Relaxed structures: amorphous Co75Zr20P5

A learned potential made each cell by melting and quenching, and DFT then relaxed it at 0 K.

A cell of the glass, with its volume free (75 Co, 5 P and 20 Zr atoms), relaxed in r2SCAN:
100
Lattice="10.9314 0 0 0 10.9314 0 0 0 10.9314" pbc="T T T"
Co 1.407 4.412 0.303
Zr 8.413 3.123 0.447
Co 5.188 5.758 0.547
Co 10.267 9.049 0.816
Co 6.27 9.945 0.773
Zr 0.721 0.189 0.856
Co 3.04 10.125 0.974
Co 2.75 6.2 1.111
Co 3.652 3.864 1.244
P 3.357 1.57 1.307
Co 8.643 0.09 1.696
Zr 0.097 6.702 1.703
Zr 4.419 8.077 1.69
Co 8.136 8.473 1.7
Co 1.412 2.562 1.782
Co 10.506 4.181 1.943
Zr 6.072 1.792 2.046
Co 6.456 4.409 2.018
P 10.14 1.98 2.107
Co 8.566 5.444 2.272
Co 6.631 6.837 2.33
Co 1.571 8.935 2.421
Co 4.594 10.838 2.421
Co 1.804 4.785 2.753
Co 4.494 5.413 2.876
Co 2.203 0.346 3.079
Co 10.016 9.214 3.099
Co 8.354 3.154 3.313
Zr 6.705 9.829 3.497
Co 2.674 6.906 3.65
Zr 3.169 2.784 3.74
Co 0.334 3.091 4.078
Zr 9.611 0.542 4.205
Co 9.758 5.026 4.242
P 0.49 7.845 4.191
Co 5.689 3.239 4.292
Zr 8.507 7.404 4.35
Zr 3.544 9.31 4.335
Co 6.878 5.191 4.4
Co 5.417 7.231 4.354
Co 4.816 0.806 4.54
Co 7.185 1.466 4.525
Co 0.93 10.161 4.72
Co 1.24 5.44 4.853
Co 2.473 0.812 5.431
P 9.073 3.039 5.54
Zr 3.963 5.167 5.483
Co 10.145 9.069 5.889
Co 7.978 9.916 5.867
Co 10.494 6.646 6.05
Co 1.617 8.149 6.074
Co 5.979 8.808 6.089
Co 4.236 2.242 6.238
Co 2.065 3.499 6.191
Co 8.455 5.234 6.332
Co 3.816 7.578 6.281
Co 6.102 0.473 6.434
Zr 0.32 1.614 6.449
Co 10.79 4.321 6.393
Co 6.19 6.332 6.528
Co 8.286 1.316 6.638
Zr 6.451 3.507 6.898
Zr 3.781 10.256 7.211
Co 1.627 5.836 7.334
Co 1.168 10.173 7.327
Co 2.482 1.746 7.847
Zr 8.151 7.51 7.766
Co 0.124 7.921 7.926
Co 3.741 3.81 8.007
P 3.734 6.145 8.021
Zr 9.465 10.479 7.985
Co 5.163 7.974 8.167
Co 10.137 5.711 8.268
Zr 9.486 2.983 8.381
Co 2.408 8.221 8.439
Co 4.753 1.522 8.515
Co 7.172 1.845 8.725
Co 1.175 3.771 8.689
Zr 6.461 10.15 8.745
Co 7.749 4.734 8.834
Co 5.712 5.766 9.028
Co 0.563 1.141 9.12
Co 2.518 10.849 9.444
Co 0.398 9.617 9.569
Co 1.259 6.311 9.731
Co 3.252 4.865 9.978
Co 10.179 7.529 9.991
Co 4.147 9.364 9.993
Co 3.814 7.114 10.07
Co 2.637 2.426 10.197
Zr 5.502 3.391 10.22
Co 9.453 0.593 10.349
Co 6.118 7.988 10.411
Co 8.391 9.298 10.384
Co 10.173 4.969 10.454
Co 4.648 0.624 10.69
Co 7.175 0.848 10.715
Co 0.012 2.628 10.755
Zr 7.943 6.322 10.829
Co 1.872 8.39 10.923

A cell of the glass, with its volume free (75 Co, 5 P and 20 Zr atoms), relaxed in r2SCAN:
100
Lattice="10.9427 0 0 0 10.9427 0 0 0 10.9427" pbc="T T T"
Co 4.456 4.197 0.172
Co 4.035 8.688 0.16
Co 2.359 5.511 0.428
Co 9.596 9.463 0.354
Zr 1.218 10.062 0.4
Zr 7.143 3.521 0.489
Co 0.3 1.882 0.735
Zr 8.727 0.862 0.805
Co 4.702 6.256 1.133
Co 2.617 1.451 1.241
Co 2.332 7.677 1.248
Co 4.88 2.085 1.338
Co 8.761 7.648 1.308
Co 9.403 5.228 1.567
Co 7.003 5.844 1.583
Co 0.666 4.433 1.688
Co 3.361 10.224 1.887
Zr 5.872 10.439 1.862
Co 9.514 2.927 2.063
Co 3.019 3.794 2.129
P 6.848 8.028 2.303
Co 10.848 8.622 2.373
Co 10.593 0.02 2.481
Co 4.513 8.079 2.503
Co 5.352 4.158 2.611
Co 6.864 1.871 2.679
Co 3.149 6.053 2.945
Co 0.634 6.484 3.006
Co 7.751 4.26 3.197
Zr 0.901 2.222 3.387
Co 2.303 8.348 3.37
Co 1.751 10.607 3.471
Co 5.838 6.26 3.649
Zr 8.516 10.028 3.623
Zr 4.116 1.754 3.8
Co 10.186 4.451 3.758
Zr 8.733 6.828 3.807
Co 4.177 9.89 4.104
Co 1.671 4.563 4.205
Co 6.209 8.7 4.218
Zr 8.756 2.075 4.6
Co 6.363 3.306 4.796
Co 6.241 0.33 4.942
Co 4.167 7.517 4.855
Zr 0.096 8.927 4.985
Co 10.568 0.522 5.069
Co 1.997 6.801 5.132
Zr 4.21 4.875 5.23
Co 10.766 5.951 5.46
P 1.79 0.454 5.565
Co 2.59 9.141 5.66
Co 0.149 3.288 5.757
Co 6.528 6.948 5.923
Co 3.95 0.359 5.994
Co 2.494 2.688 5.991
P 7.241 9.363 5.963
Zr 8.44 4.853 6.177
Co 4.932 9.069 6.419
Co 4.911 2.513 6.457
Co 1.839 5.001 6.616
Co 8.914 7.731 6.558
Co 7.292 2.41 6.902
Zr 9.069 10.766 7.15
Co 6.071 4.567 7.178
Co 3.071 7.186 7.308
Co 0.605 1.006 7.365
Co 9.618 2.518 7.451
P 10.831 4.613 7.539
Zr 0.495 7.435 7.645
Zr 5.763 0.329 7.826
Co 5.23 6.699 7.81
Co 3.254 1.65 8.022
Co 6.864 8.695 8.031
Zr 2.367 10.085 8
Co 1.24 3.05 8.218
Co 7.481 6.406 8.203
Zr 3.641 4.355 8.36
Co 9.679 5.946 8.649
Co 7.912 4.108 8.766
Co 4.472 8.733 8.782
Co 5.846 2.831 8.886
Co 8.045 1.792 9.141
Co 10.743 9.639 9.08
Co 1.381 5.437 9.222
Co 8.981 8.142 9.199
Co 10.266 0.929 9.474
Co 2.139 8.068 9.649
Co 7.983 10.286 9.602
Co 1.638 1.208 9.745
Co 5.97 5.253 9.669
Co 3.878 6.576 9.87
Co 3.992 2.142 10.138
Zr 10.229 3.667 10.134
P 5.806 9.99 10.115
Co 3.736 10.861 10.265
Co 8.392 5.787 10.504
Co 6.27 1.143 10.595
Co 2.028 3.355 10.604
Zr 6.599 7.659 10.566
Zr -0.001 6.978 10.92

A cell of the glass, with its volume free (75 Co, 5 P and 20 Zr atoms), relaxed in r2SCAN:
100
Lattice="10.9423 0 0 0 10.9423 0 0 0 10.9423" pbc="T T T"
Co 0.275 0.766 0.149
P 10.225 5.474 0.072
Co 5.485 7.442 0.242
Co 7.509 8.666 0.188
Co 9.403 10.163 0.207
Zr 2.35 2.567 0.399
Co 6.015 5.176 0.422
Zr 3.306 5.691 0.471
Co 8.34 4.592 0.745
Co 10.019 7.699 0.672
Co 2.492 10.676 0.765
Co 6.612 2.954 1.006
Co 4.816 1.318 1.081
Co 1.603 8.261 1.125
Co 10.807 3.448 1.261
Zr 7.246 0.217 1.474
Co 0.924 5.796 1.535
Co 7.452 6.778 1.584
Co 3.972 8.593 1.657
Co 0.052 9.865 1.906
Co 9.728 0.966 1.99
Co 4.5 3.781 2.111
Co 6.193 8.726 2.225
Co 1.076 1.313 2.27
Co 8.566 2.912 2.328
Co 8.661 8.765 2.274
Co 5.203 6.276 2.403
Co 7.019 4.728 2.716
Co 3.377 1.462 2.83
Co 2.637 7.095 2.811
P 4.916 10.604 2.779
Co 1.959 3.549 2.857
Zr 9.545 5.782 2.991
Co 0.355 7.831 3.147
Zr 2.34 9.913 3.405
Co 10.679 3.026 3.64
Zr 6.068 2.256 3.658
Co 3.439 5.16 3.747
Co 7.261 7.244 3.948
Co 10.743 0.335 4.029
Co 8.567 1.236 4.011
Co 1.101 5.609 3.96
Co 9.634 9.199 4.171
Zr 4.658 7.693 4.441
Co 5.705 5.035 4.545
Zr 6.979 10.049 4.47
Co 1.713 1.504 4.556
Co 3.674 2.964 4.59
Co 8.394 3.547 4.588
Co 4.418 0.283 4.978
Co 2.172 7.74 5.069
Co 1.535 3.771 5.309
Co 10.596 7.104 5.311
Co 8.21 5.764 5.432
Co 10.29 4.716 5.648
Zr 0.566 9.7 5.934
Co 9.086 10.871 5.899
Co 7.03 1.283 5.972
P 3.377 9.563 6.066
P 4.971 2.119 6.159
Zr 10.208 2.161 6.225
Co 1.452 6.026 6.428
Co 5.7 8.85 6.374
Co 6.081 6.476 6.516
Zr 8.511 8.123 6.545
Zr 3.885 4.777 6.615
Zr 7.04 3.774 6.789
Zr 2.478 1.53 7.06
Co 3.822 7.568 7.255
Co 7.562 10.226 7.458
Co 1.099 3.936 7.6
Zr 5.171 10.901 7.842
Co 2.151 9.77 7.908
Co 10.838 8.419 7.97
P 1.784 7.539 8.065
Co 7.942 1.604 8.166
Co 7.623 5.853 8.17
Zr 10.28 5.927 8.186
Co 5.124 2.686 8.287
Co 9.324 3.502 8.301
Zr 10.118 10.89 8.538
Co 2.572 5.667 8.737
Zr 6.277 8.028 8.819
Co 3.016 3.43 8.984
Co 5.118 5.425 9.009
Co 0.432 2.37 9.142
Co 1.853 0.495 9.417
Co 9.073 8.469 9.373
Co 7.011 3.905 9.546
Co 7.518 10.553 9.691
Co 3.988 1.018 9.842
Zr 3.313 8.659 9.935
Co 0.929 4.492 10.025
Co 6.319 1.497 10.05
Co 1.019 7.022 10.158
Co 8.211 6.407 10.263
Co 0.568 9.411 10.285
Co 4.807 3.345 10.536
Zr 9.003 2.232 10.569
Co 5.34 10.052 10.84

A cell of the glass, with its volume free (75 Co, 5 P and 20 Zr atoms), relaxed in r2SCAN:
100
Lattice="10.9467 0 0 0 10.9467 0 0 0 10.9467" pbc="T T T"
Co 7.186 5.108 0.07
Zr 8.7 9.85 0.132
Zr 6.675 7.64 0.176
Co 7.519 2.894 0.479
Zr 2.167 9.999 0.482
Co 0.88 5.345 0.606
Co 6.716 0.678 0.856
Co 0.635 1.421 1.047
Co 0.176 8.099 1.028
Co 9.209 1.374 1.148
Co 4.96 5.738 1.216
Zr 5.165 2.757 1.81
P 8.313 6.184 1.763
Co 10.549 10.386 1.83
Co 4.384 10.854 1.824
Co 2.664 1.417 1.928
Co 4.486 8.523 1.916
Zr 2.567 7.071 1.993
Co 1.058 3.577 2.142
Co 3.199 4.502 2.144
Co 6.601 9.536 2.12
Zr 9.313 3.767 2.343
Co 6.821 4.686 2.525
Co 8.812 8.264 2.454
Co 8.278 10.849 2.708
Co 6.218 7.178 2.834
Co 7.446 2.089 2.928
Zr 10.82 6.232 2.91
Co 0.54 8.832 3.196
Co 5.689 0.488 3.471
Zr 0.032 1.16 3.74
Zr 2.787 10.035 3.855
Zr 2.911 2.449 4.154
P 0.374 3.769 4.217
Co 5.484 9.173 4.16
Co 9.683 9.9 4.202
Zr 4.865 5.074 4.33
Co 2.146 5.196 4.32
Co 3.879 7.52 4.266
P 7.185 3.61 4.524
Zr 8.024 6.145 4.463
Co 7.658 8.789 4.511
Co 1.547 7.453 4.836
Co 5.479 2.344 4.927
Co 10.06 7.692 5.025
Co 9.237 3.05 5.109
Zr 7.728 0.707 5.233
Co 10.472 5.35 5.55
Co 0.544 9.556 5.62
Co 4.751 10.787 5.643
Co 10.109 0.631 6.126
Co 0.328 2.839 6.267
Co 3.224 6.378 6.271
Co 4.94 8.313 6.301
Co 3.455 3.761 6.359
Co 2.751 8.896 6.4
Co 9.092 9.224 6.453
P 4.253 1.697 6.571
Co 7.21 7.465 6.572
Zr 1.863 0.629 6.733
Co 8.232 4.638 6.652
Co 1.482 4.972 6.748
Co 6.741 9.72 6.924
Co 5.372 6.131 7.119
Co 9.231 6.665 7.125
Co 6.26 1.056 7.441
Co 8.657 2.407 7.419
Zr 5.96 3.655 7.444
Zr 0.632 7.395 7.536
Co 8.59 0.046 7.94
Co 10.235 4.525 7.931
Co 10.814 10.162 7.97
Co 1.607 3.106 8.216
Co 10.691 1.62 8.25
Co 3.448 4.851 8.419
Co 3.477 7.424 8.361
Zr 4.256 10.342 8.437
Co 3.879 2.265 8.624
Co 7.42 6.087 8.626
Co 5.913 8.177 8.616
Co 8.56 8.448 8.673
Co 1.944 9.38 8.857
Co 8.049 3.878 9.179
Co 1.219 5.219 9.209
Co 6.839 10.364 9.292
Co 1.89 1.04 9.436
Co 5.266 6.025 9.531
Co 6.191 1.812 9.688
Co 8.48 1.413 9.762
P 10.771 8.799 9.774
Co 10.752 0.229 10.199
Co 5.207 3.82 10.215
Co 1.569 7.39 10.23
Zr 10.43 3.166 10.32
Zr 9.667 6.412 10.29
Co 3.966 8.008 10.514
Co 3.174 5.74 10.594
Co 4.247 1.086 10.742
Zr 2.618 3.206 10.806
Co 5.321 9.868 10.904
